Relaxed structures from a DFT study of Yb in place of Ga at the 180° domain wall on (10-10) in wurtzite GaN

They can include metastable forms and reference structures, such as a clean host or a free molecule. Learned potentials proposed many of the starting structures, and made any amorphous part.

The defect with the wall at one place (Ga107N108Yb), relaxed in r2SCAN+rVV10:
216
Lattice="10.3488 0 0 0 9.5308 0 0.0003 1.5883 24.8542" pbc="T T T"
N 2.849 2.294 0.973
Ga 4.828 2.294 0.983
N 8.022 2.295 0.977
Ga 10.001 2.294 0.99
N 2.849 5.472 0.977
Ga 4.829 5.472 0.987
N 8.02 5.472 0.985
Ga 9.999 5.472 1.004
N 2.849 8.649 0.973
Ga 4.828 8.649 0.983
N 8.022 8.648 0.978
Ga 10.001 8.65 0.99
Ga 2.221 0.706 1.85
N 0.282 0.707 1.871
N 5.455 0.706 1.867
Ga 7.394 0.706 1.852
N 0.281 3.88 1.875
Ga 2.221 3.882 1.851
N 5.454 3.882 1.869
Ga 7.393 3.881 1.855
N 0.282 7.063 1.875
Ga 2.221 7.061 1.851
N 5.454 7.061 1.869
Ga 7.393 7.062 1.855
N 2.859 0.707 3.693
Ga 4.805 0.707 3.705
N 8.033 0.707 3.695
Ga 9.979 0.707 3.707
N 2.859 3.882 3.694
Ga 4.804 3.882 3.706
N 8.033 3.882 3.697
Ga 9.979 3.881 3.709
N 2.859 7.06 3.695
Ga 4.804 7.061 3.706
N 8.033 7.061 3.698
Ga 9.979 7.062 3.709
N 0.272 2.294 4.612
Ga 2.218 2.294 4.6
N 5.446 2.294 4.611
Ga 7.392 2.294 4.602
N 0.272 5.471 4.609
Ga 2.217 5.471 4.598
N 5.446 5.471 4.61
Ga 7.392 5.471 4.6
Ga 2.218 8.65 4.598
N 5.446 8.649 4.61
Ga 7.392 8.65 4.6
N 0.272 8.65 4.61
N 2.869 2.295 6.437
N 8.043 2.294 6.439
N 2.869 5.47 6.435
N 8.043 5.471 6.437
N 8.043 8.65 6.438
N 2.869 8.65 6.435
Ga 4.808 2.295 6.454
Ga 9.983 2.294 6.454
Ga 4.809 5.471 6.453
Ga 9.983 5.471 6.45
Ga 4.809 8.65 6.453
Ga 9.982 8.65 6.451
N 0.263 0.706 7.327
Ga 2.242 0.706 7.32
N 5.436 0.706 7.331
Ga 7.415 0.706 7.322
N 0.263 3.883 7.326
Ga 2.242 3.883 7.319
N 5.436 3.883 7.331
Ga 7.415 3.883 7.321
N 0.266 7.06 7.317
Ga 2.244 7.06 7.315
N 5.435 7.06 7.327
Ga 7.414 7.06 7.318
Ga 0.329 0.705 9.265
N 2.309 0.706 9.262
Ga 5.504 0.706 9.272
N 7.482 0.706 9.263
Ga 0.329 3.884 9.265
N 2.309 3.883 9.261
Ga 5.504 3.883 9.272
N 7.482 3.883 9.262
Ga 0.33 7.06 9.253
N 2.31 7.06 9.256
Ga 5.504 7.06 9.268
N 7.481 7.06 9.257
Ga 2.936 2.295 10.139
Ga 8.11 2.295 10.139
N 10.049 2.295 10.143
Ga 2.938 5.473 10.136
Ga 8.11 5.474 10.135
N 10.05 5.478 10.137
Ga 2.938 8.647 10.136
Ga 8.11 8.646 10.135
N 10.05 8.642 10.137
N 4.876 2.295 10.157
N 4.877 5.473 10.154
N 4.877 8.647 10.154
Ga 0.351 2.295 11.976
N 2.298 2.295 11.982
Ga 5.529 2.295 11.992
N 7.475 2.295 11.984
Ga 0.358 5.486 11.966
N 2.302 5.476 11.979
Ga 5.528 5.474 11.989
N 7.472 5.476 11.977
Ga 0.358 8.634 11.966
N 2.302 8.644 11.979
Ga 5.528 8.646 11.989
N 7.472 8.644 11.977
Ga 2.936 3.885 12.892
N 4.884 3.885 12.896
Ga 8.112 3.89 12.887
N 10.06 3.903 12.851
Ga 2.938 7.06 12.9
N 4.888 7.06 12.905
Ga 8.11 7.06 12.897
N 10.061 7.06 12.898
Ga 2.936 10.235 12.891
N 4.884 10.235 12.896
Ga 8.112 10.23 12.887
N 10.06 10.217 12.851
Ga 0.349 3.9 14.674
N 2.304 3.881 14.733
Ga 5.526 3.896 14.729
N 7.464 3.904 14.72
Ga 0.351 7.06 14.735
N 2.298 7.06 14.737
Ga 5.527 7.06 14.74
N 7.478 7.06 14.735
Ga 0.35 10.219 14.674
N 2.304 10.239 14.733
Ga 5.526 10.224 14.729
N 7.464 10.216 14.72
N 9.995 2.294 15.439
Ga 2.985 2.294 15.639
N 4.931 2.295 15.646
Ga 8.077 2.294 15.598
Ga 2.934 5.471 15.655
N 4.882 5.474 15.657
Ga 8.115 5.473 15.655
N 10.069 5.465 15.658
Ga 2.934 8.648 15.655
N 4.882 8.646 15.657
Ga 8.115 8.647 15.655
N 10.069 8.655 15.658
Yb 0.301 2.295 17.484
N 2.462 2.295 17.493
Ga 5.548 2.295 17.495
N 7.535 2.295 17.491
Ga 0.353 5.504 17.508
N 2.307 5.468 17.496
Ga 5.526 5.483 17.49
N 7.465 5.487 17.484
Ga 0.353 8.617 17.508
Ga 5.526 8.637 17.49
N 7.465 8.633 17.484
N 2.307 8.652 17.496
Ga 2.988 3.894 18.422
N 4.934 3.891 18.423
Ga 8.08 3.925 18.442
Ga 2.939 7.06 18.417
N 4.884 7.06 18.42
Ga 8.118 7.06 18.414
N 10.064 7.06 18.427
Ga 2.988 10.226 18.422
N 4.933 10.229 18.423
Ga 8.08 10.195 18.442
N 9.998 4.045 18.525
N 9.998 10.075 18.525
Ga 0.349 3.92 20.303
N 2.305 3.887 20.251
Ga 5.526 3.886 20.272
N 7.466 3.886 20.278
Ga 0.345 7.06 20.269
N 2.297 7.06 20.252
Ga 5.527 7.06 20.256
N 7.478 7.06 20.252
Ga 0.349 10.2 20.303
N 2.305 10.233 20.251
Ga 5.526 10.234 20.272
N 7.466 10.234 20.278
Ga 2.939 2.295 21.163
N 4.883 2.295 21.174
Ga 8.122 2.295 21.169
N 10.07 2.295 21.177
Ga 2.943 5.476 21.168
N 4.887 5.476 21.177
Ga 8.12 5.477 21.177
N 10.063 5.493 21.22
Ga 2.943 8.644 21.168
N 4.887 8.643 21.177
Ga 8.12 8.643 21.177
N 10.063 8.627 21.22
Ga 0.351 2.295 23.025
N 2.291 2.295 23
Ga 5.526 2.295 23.017
N 7.467 2.295 23.005
Ga 0.354 5.48 23.047
N 2.294 5.473 23.005
Ga 5.525 5.473 23.02
N 7.465 5.475 23.01
Ga 0.354 8.64 23.047
N 2.294 8.647 23.005
Ga 5.525 8.647 23.02
N 7.465 8.645 23.01
Ga 2.921 3.882 23.886
N 4.899 3.883 23.895
Ga 8.093 3.884 23.89
N 10.073 3.882 23.904
Ga 2.923 7.06 23.891
N 4.899 7.06 23.901
Ga 8.095 7.06 23.899
N 10.074 7.06 23.927
Ga 2.921 10.238 23.886
N 4.899 10.237 23.896
Ga 8.093 10.236 23.89
N 10.073 10.238 23.905

The defect with the wall at one place (Ga107N108Yb), relaxed in r2SCAN+rVV10:
216
Lattice="10.3488 0 0 0 9.5308 0 0.0003 1.5883 24.8542" pbc="T T T"
N 2.862 2.294 0.962
Ga 4.839 2.294 0.973
N 8.034 2.294 0.96
Ga 10.013 2.294 0.957
N 2.861 5.471 0.967
Ga 4.839 5.471 0.976
N 8.034 5.471 0.966
Ga 10.014 5.47 0.97
N 2.861 8.648 0.967
Ga 4.839 8.648 0.976
N 8.035 8.648 0.966
Ga 10.015 8.649 0.969
N 0.294 0.712 1.842
Ga 2.234 0.708 1.84
Ga 7.406 0.707 1.84
N 0.294 3.876 1.842
Ga 2.234 3.88 1.84
Ga 7.406 3.881 1.84
N 0.294 7.059 1.848
Ga 2.234 7.059 1.843
Ga 7.408 7.059 1.843
N 5.467 0.707 1.858
N 5.467 3.881 1.858
N 5.467 7.059 1.861
N 2.872 0.71 3.681
Ga 4.816 0.708 3.693
N 8.041 0.71 3.684
Ga 9.986 0.72 3.671
N 2.872 3.878 3.681
Ga 4.815 3.88 3.694
N 8.041 3.878 3.684
Ga 9.986 3.869 3.671
N 2.868 7.059 3.688
Ga 4.814 7.059 3.697
N 8.046 7.059 3.686
Ga 9.992 7.059 3.681
N 0.283 2.294 4.602
Ga 2.234 2.294 4.601
N 5.456 2.294 4.609
Ga 7.406 2.294 4.604
N 0.283 5.451 4.556
Ga 2.232 5.464 4.591
N 5.46 5.469 4.601
Ga 7.408 5.469 4.596
N 5.46 8.65 4.601
Ga 7.408 8.65 4.596
N 0.283 8.668 4.556
Ga 2.232 8.655 4.591
N 2.866 2.294 6.439
Ga 4.817 2.294 6.444
N 8.046 2.294 6.441
Ga 9.994 2.294 6.439
N 2.879 5.45 6.424
Ga 4.818 5.458 6.433
N 8.04 5.473 6.437
Ga 9.995 5.454 6.379
N 8.04 8.646 6.437
N 2.879 8.668 6.424
Ga 4.817 8.661 6.433
Ga 9.995 8.665 6.379
N 0.348 7.059 7.146
Ga 2.266 7.059 7.304
N 5.413 7.059 7.35
Ga 7.359 7.059 7.343
N 0.275 0.699 7.362
Ga 2.229 0.707 7.359
N 5.462 0.708 7.362
Ga 7.41 0.706 7.36
N 0.275 3.889 7.362
Ga 2.229 3.881 7.359
N 5.462 3.88 7.362
Ga 7.41 3.882 7.36
N 2.879 0.721 9.188
Ga 4.818 0.717 9.194
N 8.037 0.702 9.2
Ga 9.992 0.738 9.212
N 2.879 3.866 9.188
Ga 4.818 3.871 9.194
N 8.037 3.886 9.2
Ga 9.992 3.851 9.212
N 2.81 7.06 9.195
Ga 4.796 7.059 9.199
N 7.881 7.059 9.197
Yb 10.042 7.06 9.189
N 0.281 2.294 10.131
Ga 2.226 2.294 10.118
N 5.461 2.294 10.124
Ga 7.406 2.294 10.121
Ga 2.264 5.429 10.146
N 5.411 5.462 10.127
Ga 7.356 5.459 10.126
Ga 2.264 8.69 10.146
N 5.411 8.656 10.127
Ga 7.356 8.659 10.126
N 0.346 5.31 10.228
N 0.346 8.809 10.229
N 2.866 2.294 11.956
Ga 4.818 2.294 11.959
N 8.048 2.294 11.956
Ga 10 2.294 11.973
Ga 9.996 5.434 12.007
N 2.878 5.468 11.982
Ga 4.818 5.468 11.976
N 8.039 5.467 11.955
N 2.879 8.651 11.982
Ga 4.819 8.65 11.976
N 8.039 8.652 11.955
Ga 9.996 8.684 12.007
N 0.281 3.861 12.924
Ga 2.224 3.877 12.881
N 5.457 3.877 12.881
Ga 7.401 3.878 12.872
N 0.274 7.059 12.881
Ga 2.223 7.059 12.873
N 5.462 7.059 12.879
Ga 7.406 7.059 12.867
Ga 2.224 10.242 12.88
N 5.457 10.241 12.881
Ga 7.402 10.241 12.872
N 0.282 10.258 12.924
N 2.88 3.879 14.714
Ga 4.819 3.881 14.724
N 8.05 3.881 14.709
N 2.877 7.059 14.709
Ga 4.819 7.059 14.721
N 8.054 7.059 14.705
Ga 9.994 7.059 14.729
N 2.88 10.24 14.714
Ga 4.819 10.238 14.724
N 8.051 10.237 14.709
Ga 9.991 3.874 14.751
Ga 9.991 10.244 14.751
N 0.271 2.294 15.631
Ga 2.25 2.294 15.603
N 5.445 2.294 15.605
Ga 7.421 2.294 15.595
N 0.272 5.472 15.609
Ga 2.251 5.47 15.594
N 5.446 5.471 15.6
Ga 7.424 5.471 15.59
N 0.272 8.646 15.608
Ga 2.251 8.648 15.594
N 5.446 8.647 15.6
Ga 7.424 8.647 15.59
N 2.324 2.294 17.543
Ga 5.515 2.294 17.546
N 7.495 2.294 17.535
Ga 0.343 5.472 17.548
N 2.322 5.47 17.536
Ga 5.516 5.471 17.542
N 7.495 5.471 17.531
Ga 0.343 8.647 17.548
N 2.322 8.648 17.535
Ga 5.516 8.647 17.541
N 7.495 8.647 17.531
Ga 0.345 2.294 17.562
Ga 2.951 3.884 18.414
N 4.89 3.883 18.428
Ga 8.123 3.883 18.41
N 10.062 3.885 18.433
Ga 2.95 7.059 18.411
N 4.889 7.059 18.426
Ga 8.123 7.059 18.408
N 10.063 7.059 18.429
Ga 2.951 10.234 18.414
N 4.89 10.235 18.427
Ga 8.123 10.235 18.409
N 10.062 10.233 18.433
Ga 0.365 3.884 20.268
N 2.311 3.883 20.256
Ga 5.539 3.883 20.265
N 7.485 3.883 20.253
Ga 0.365 7.06 20.265
N 2.311 7.06 20.254
Ga 5.539 7.059 20.263
N 7.485 7.06 20.252
Ga 0.365 10.234 20.267
N 2.311 10.235 20.256
Ga 5.539 10.235 20.265
N 7.485 10.235 20.253
Ga 2.952 2.293 21.159
N 4.898 2.293 21.168
Ga 8.126 2.293 21.156
N 10.072 2.293 21.167
Ga 2.952 5.472 21.159
N 4.898 5.471 21.169
Ga 8.126 5.472 21.157
N 10.072 5.473 21.169
Ga 2.952 8.647 21.16
N 4.898 8.647 21.17
Ga 8.126 8.647 21.158
N 10.072 8.647 21.171
Ga 0.361 2.293 23.009
N 2.301 2.293 22.996
Ga 5.535 2.293 23.011
N 7.474 2.292 22.993
Ga 0.361 5.472 23.009
N 2.301 5.472 22.996
Ga 5.535 5.472 23.011
N 7.474 5.472 22.993
Ga 0.361 8.647 23.012
N 2.301 8.647 22.997
Ga 5.535 8.647 23.013
N 7.475 8.647 22.995
Ga 2.929 3.882 23.876
N 4.909 3.882 23.886
Ga 8.099 3.882 23.873
N 10.078 3.882 23.876
Ga 2.929 7.059 23.881
N 4.908 7.059 23.89
Ga 8.102 7.059 23.878
N 10.08 7.059 23.885
Ga 2.929 10.236 23.88
N 4.908 10.236 23.889
Ga 8.102 10.236 23.878
N 10.08 10.236 23.884

The defect with the wall at one place (Ga107N108Yb), relaxed in r2SCAN+rVV10:
216
Lattice="10.3488 0 0 0 9.5308 0 0.0003 1.5883 24.8542" pbc="T T T"
N 2.853 2.294 0.965
Ga 4.832 2.295 0.974
N 8.027 2.294 0.966
Ga 10.006 2.294 0.971
N 2.853 5.473 0.965
Ga 4.832 5.473 0.974
N 8.026 5.473 0.966
Ga 10.006 5.474 0.972
N 2.853 8.649 0.967
Ga 4.832 8.649 0.975
N 8.027 8.649 0.968
Ga 10.006 8.649 0.975
Ga 2.225 0.707 1.841
Ga 7.399 0.706 1.843
N 0.286 3.884 1.847
Ga 2.225 3.884 1.838
Ga 7.398 3.884 1.839
Ga 2.225 7.06 1.842
Ga 7.399 7.061 1.843
N 0.285 0.707 1.855
N 5.459 0.707 1.858
N 5.459 3.884 1.855
N 0.285 7.06 1.856
N 5.459 7.06 1.859
N 2.863 0.707 3.685
Ga 4.809 0.707 3.695
N 8.037 0.707 3.687
Ga 9.984 0.707 3.691
N 2.864 3.884 3.681
Ga 4.809 3.884 3.692
N 8.036 3.884 3.681
Ga 9.982 3.884 3.68
N 2.863 7.06 3.685
Ga 4.809 7.06 3.696
N 8.037 7.06 3.687
Ga 9.984 7.06 3.692
N 0.277 2.301 4.585
Ga 2.222 2.297 4.587
N 5.45 2.297 4.599
Ga 7.396 2.297 4.588
N 0.276 5.466 4.585
Ga 2.222 5.469 4.587
N 5.45 5.47 4.599
Ga 7.396 5.47 4.588
N 0.274 8.649 4.593
Ga 2.22 8.649 4.588
N 5.453 8.649 4.599
Ga 7.399 8.649 4.593
N 2.875 2.302 6.425
Ga 4.813 2.3 6.442
N 8.045 2.298 6.426
Ga 9.986 2.306 6.423
N 2.875 5.465 6.426
Ga 4.813 5.467 6.442
N 8.045 5.469 6.426
Ga 9.986 5.461 6.423
N 2.876 8.649 6.423
Ga 4.813 8.649 6.441
N 8.047 8.649 6.436
Ga 9.989 8.649 6.438
N 0.283 0.723 7.272
Ga 2.257 0.71 7.303
N 5.433 0.709 7.318
Ga 7.414 0.712 7.311
N 0.261 3.884 7.323
Ga 2.241 3.884 7.317
N 5.441 3.884 7.328
Ga 7.419 3.884 7.319
N 0.283 7.044 7.272
Ga 2.257 7.058 7.303
N 5.433 7.058 7.317
Ga 7.414 7.055 7.311
Ga 0.315 0.727 9.198
Ga 0.315 7.039 9.198
N 2.306 0.704 9.252
Ga 5.496 0.72 9.26
N 7.461 0.729 9.253
Ga 0.322 3.883 9.268
N 2.299 3.884 9.262
Ga 5.501 3.884 9.271
N 7.482 3.883 9.262
Ga 5.496 7.047 9.26
N 7.46 7.037 9.253
N 2.306 7.063 9.252
N 9.973 8.649 9.921
Ga 2.924 2.294 10.142
Ga 8.106 2.297 10.147
Ga 2.924 5.473 10.142
Ga 8.106 5.47 10.147
Ga 2.973 8.649 10.125
N 4.912 8.649 10.147
Ga 8.067 8.649 10.085
N 4.864 2.299 10.159
N 10.052 2.288 10.16
N 4.864 5.468 10.159
N 10.052 5.478 10.16
Ga 0.352 2.325 12.012
N 2.301 2.291 11.992
Ga 5.522 2.306 11.994
N 7.458 2.311 11.984
Ga 0.351 5.441 12.012
N 2.301 5.475 11.992
Ga 5.522 5.46 11.994
N 7.458 5.456 11.984
Yb 0.291 8.648 11.972
N 2.45 8.649 11.989
Ga 5.546 8.649 11.997
N 7.53 8.649 11.989
Ga 2.93 3.883 12.913
N 4.877 3.883 12.917
Ga 8.11 3.883 12.912
N 10.057 3.883 12.923
Ga 8.073 7.019 12.939
Ga 2.978 7.051 12.917
N 4.925 7.053 12.919
Ga 2.978 10.247 12.917
N 4.925 10.245 12.919
Ga 8.073 10.278 12.939
N 9.994 0.863 13.02
N 9.994 6.902 13.02
N 2.292 3.883 14.749
N 2.301 7.057 14.749
N 2.301 10.241 14.749
Ga 0.342 3.883 14.763
Ga 5.523 3.883 14.751
N 7.473 3.883 14.75
Ga 0.346 7.025 14.798
Ga 5.522 7.058 14.767
N 7.461 7.058 14.775
Ga 5.522 10.24 14.766
N 7.461 10.24 14.775
Ga 0.347 10.272 14.797
Ga 2.934 2.299 15.672
N 4.882 2.3 15.673
Ga 8.111 2.3 15.68
N 10.058 2.316 15.714
Ga 2.934 5.467 15.672
N 4.882 5.467 15.673
Ga 8.111 5.467 15.68
N 10.058 5.451 15.714
Ga 2.93 8.649 15.668
N 4.878 8.649 15.671
Ga 8.113 8.649 15.673
N 10.065 8.649 15.673
Ga 0.351 2.303 17.532
N 2.3 2.296 17.508
Ga 5.523 2.297 17.507
N 7.47 2.298 17.512
Ga 0.351 5.463 17.532
N 2.3 5.47 17.509
Ga 5.523 5.47 17.507
N 7.47 5.469 17.512
Ga 0.349 8.649 17.512
N 2.297 8.649 17.504
Ga 5.524 8.649 17.504
N 7.473 8.649 17.507
Ga 2.94 3.883 18.424
N 4.887 3.883 18.424
Ga 8.111 3.883 18.428
N 10.059 3.883 18.449
Ga 2.938 7.061 18.419
N 4.886 7.061 18.42
Ga 8.112 7.06 18.421
N 10.06 7.061 18.428
Ga 2.939 10.237 18.419
N 4.886 10.237 18.419
Ga 8.112 10.238 18.421
N 10.06 10.236 18.428
Ga 0.35 3.883 20.273
N 2.3 3.883 20.258
Ga 5.524 3.883 20.259
N 7.472 3.883 20.261
Ga 0.349 7.061 20.261
N 2.299 7.061 20.253
Ga 5.524 7.061 20.255
N 7.473 7.06 20.255
Ga 0.35 10.236 20.261
N 2.3 10.237 20.253
Ga 5.524 10.237 20.255
N 7.473 10.237 20.255
Ga 2.943 2.294 21.162
N 4.888 2.294 21.169
Ga 8.117 2.294 21.164
N 10.062 2.292 21.176
Ga 2.943 5.473 21.162
N 4.888 5.473 21.169
Ga 8.117 5.473 21.164
N 10.062 5.475 21.176
Ga 2.943 8.649 21.16
N 4.888 8.649 21.168
Ga 8.117 8.649 21.162
N 10.062 8.649 21.172
Ga 0.352 2.293 23.015
N 2.292 2.294 22.997
Ga 5.526 2.294 23.011
N 7.465 2.294 22.998
Ga 0.351 5.473 23.015
N 2.292 5.472 22.997
Ga 5.526 5.472 23.011
N 7.465 5.472 22.998
Ga 0.351 8.649 23.012
N 2.292 8.649 22.996
Ga 5.526 8.649 23.01
N 7.465 8.649 22.997
Ga 2.92 3.883 23.878
N 4.899 3.883 23.887
Ga 8.093 3.883 23.879
N 10.072 3.883 23.887
Ga 2.92 7.061 23.879
N 4.899 7.061 23.887
Ga 8.093 7.061 23.88
N 10.072 7.062 23.888
Ga 2.92 10.237 23.88
N 4.899 10.237 23.889
Ga 8.094 10.237 23.881
N 10.072 10.236 23.89

The defect with the wall at one place (Ga107N108Yb), relaxed in r2SCAN+rVV10:
216
Lattice="10.3488 0 0 0 9.5308 0 0.0003 1.5883 24.8542" pbc="T T T"
N 2.853 2.294 0.965
Ga 4.832 2.294 0.974
N 8.027 2.294 0.966
Ga 10.006 2.293 0.969
N 2.854 5.473 0.965
Ga 4.832 5.472 0.975
N 8.027 5.473 0.966
Ga 10.006 5.474 0.97
N 2.853 8.649 0.967
Ga 4.832 8.649 0.976
N 8.027 8.649 0.968
Ga 10.006 8.648 0.974
Ga 2.226 0.706 1.843
Ga 7.4 0.706 1.844
N 0.288 3.883 1.843
Ga 2.227 3.883 1.839
Ga 7.399 3.883 1.84
Ga 2.227 7.06 1.843
Ga 7.4 7.06 1.844
N 0.287 0.707 1.852
N 5.46 0.706 1.859
N 5.46 3.883 1.857
N 0.287 7.06 1.853
N 5.46 7.06 1.86
N 2.865 0.707 3.685
Ga 4.81 0.706 3.695
N 8.039 0.707 3.686
Ga 9.985 0.708 3.686
N 2.867 3.883 3.68
Ga 4.81 3.883 3.693
N 8.038 3.883 3.68
Ga 9.983 3.883 3.672
N 2.866 7.06 3.685
Ga 4.81 7.06 3.696
N 8.039 7.06 3.686
Ga 9.985 7.059 3.687
N 0.281 2.303 4.578
Ga 2.23 2.297 4.593
N 5.453 2.295 4.602
Ga 7.401 2.297 4.594
N 0.281 5.463 4.579
Ga 2.23 5.469 4.593
N 5.453 5.471 4.602
Ga 7.401 5.47 4.594
N 0.28 8.649 4.585
Ga 2.229 8.649 4.595
N 5.455 8.649 4.603
Ga 7.404 8.649 4.598
N 2.871 2.3 6.428
Ga 4.818 2.296 6.439
N 8.039 2.299 6.43
Ga 9.989 2.312 6.407
N 2.871 5.467 6.428
Ga 4.818 5.47 6.439
N 8.039 5.467 6.43
Ga 9.989 5.455 6.407
N 2.868 8.649 6.432
Ga 4.817 8.649 6.439
N 8.045 8.649 6.435
Ga 9.997 8.649 6.42
N 0.286 0.731 7.288
Ga 2.229 0.711 7.333
Ga 7.398 0.709 7.336
N 0.277 3.883 7.348
Ga 2.224 3.883 7.342
Ga 7.399 3.883 7.346
N 0.286 7.036 7.288
Ga 2.229 7.055 7.333
Ga 7.398 7.058 7.336
N 5.455 0.706 7.353
N 5.454 3.883 7.356
N 5.455 7.061 7.353
Ga 9.995 0.735 9.113
Ga 9.995 7.032 9.113
N 2.889 0.714 9.17
Ga 4.826 0.706 9.2
N 8.053 0.716 9.173
N 2.871 3.883 9.181
Ga 4.811 3.883 9.196
N 8.052 3.883 9.186
Ga 9.994 3.883 9.197
N 8.053 7.05 9.173
N 2.889 7.053 9.17
Ga 4.826 7.061 9.2
N 0.304 8.649 9.841
Ga 2.257 8.649 10.034
N 0.27 2.287 10.079
Ga 2.252 2.292 10.069
N 5.438 2.297 10.08
Ga 7.418 2.297 10.073
N 0.27 5.48 10.079
Ga 2.252 5.475 10.069
N 5.438 5.47 10.08
Ga 7.418 5.469 10.073
N 5.473 8.649 10.089
Ga 7.444 8.649 10.057
Ga 0.337 2.331 12.037
N 2.318 2.295 12.014
Ga 5.492 2.303 12.024
N 7.459 2.312 12.015
Ga 0.337 5.436 12.037
N 2.318 5.472 12.014
Ga 5.492 5.463 12.024
N 7.459 5.455 12.015
Yb 0.144 8.649 11.979
N 2.366 8.649 11.977
Ga 5.537 8.649 12.028
N 7.593 8.649 12.019
Ga 2.931 3.883 12.908
N 4.867 3.883 12.924
Ga 8.112 3.883 12.905
N 10.049 3.883 12.927
Ga 2.946 7.067 12.892
N 4.899 7.064 12.919
Ga 2.946 10.23 12.892
N 4.899 10.233 12.919
N 9.986 0.892 13.043
N 9.986 6.874 13.043
Ga 8.074 6.999 12.953
Ga 8.074 10.298 12.953
N 2.287 3.883 14.748
N 2.3 7.058 14.744
N 2.3 10.239 14.744
Ga 0.339 3.883 14.771
Ga 5.526 3.883 14.758
N 7.473 3.883 14.752
Ga 0.351 7.022 14.808
Ga 5.51 7.059 14.771
N 7.449 7.057 14.782
Ga 5.51 10.239 14.771
N 7.449 10.241 14.782
Ga 0.351 10.275 14.808
Ga 2.928 2.299 15.667
N 4.877 2.3 15.673
Ga 8.107 2.301 15.684
N 10.053 2.317 15.722
N 10.053 5.45 15.722
Ga 2.928 5.468 15.667
N 4.877 5.466 15.673
Ga 8.107 5.466 15.684
Ga 2.923 8.649 15.665
N 4.871 8.649 15.674
Ga 8.105 8.649 15.675
N 10.058 8.649 15.672
Ga 0.348 2.304 17.537
N 2.296 2.296 17.507
Ga 5.518 2.296 17.509
N 7.465 2.298 17.515
Ga 0.348 5.462 17.537
N 2.296 5.471 17.507
Ga 5.518 5.47 17.509
N 7.465 5.468 17.515
Ga 0.343 8.649 17.513
N 2.291 8.648 17.503
Ga 5.519 8.649 17.507
N 7.469 8.649 17.51
Ga 2.936 3.883 18.423
N 4.882 3.883 18.425
Ga 8.107 3.883 18.431
Ga 2.933 7.061 18.418
N 4.882 7.061 18.421
Ga 8.107 7.059 18.423
N 10.056 7.061 18.43
Ga 2.933 10.236 18.418
N 4.881 10.237 18.42
Ga 8.107 10.238 18.423
N 10.056 10.236 18.429
N 10.054 3.883 18.453
Ga 0.347 3.883 20.276
N 2.297 3.883 20.258
Ga 5.52 3.883 20.259
N 7.468 3.883 20.263
Ga 0.346 7.062 20.262
N 2.296 7.06 20.253
Ga 5.52 7.06 20.256
N 7.469 7.06 20.257
Ga 0.346 10.236 20.262
N 2.296 10.237 20.253
Ga 5.52 10.237 20.256
N 7.469 10.237 20.257
Ga 2.94 2.293 21.162
N 4.884 2.294 21.17
Ga 8.114 2.293 21.165
N 10.059 2.291 21.177
Ga 2.94 5.473 21.162
N 4.884 5.473 21.17
Ga 8.114 5.473 21.165
N 10.059 5.475 21.177
Ga 2.94 8.649 21.16
N 4.885 8.649 21.168
Ga 8.113 8.649 21.163
N 10.058 8.649 21.173
Ga 0.349 2.292 23.015
N 2.289 2.294 22.997
Ga 5.523 2.294 23.011
N 7.462 2.293 22.999
Ga 0.349 5.473 23.015
N 2.289 5.472 22.998
Ga 5.523 5.472 23.011
N 7.462 5.472 22.999
Ga 0.349 8.649 23.012
N 2.289 8.649 22.996
Ga 5.523 8.649 23.01
N 7.463 8.649 22.997
Ga 2.919 3.883 23.879
N 4.897 3.883 23.888
Ga 8.091 3.883 23.88
N 10.07 3.882 23.885
Ga 2.919 7.061 23.88
N 4.897 7.061 23.888
Ga 8.091 7.061 23.88
N 10.07 7.062 23.887
Ga 2.919 10.237 23.881
N 4.897 10.237 23.889
Ga 8.092 10.236 23.882
N 10.07 10.236 23.89
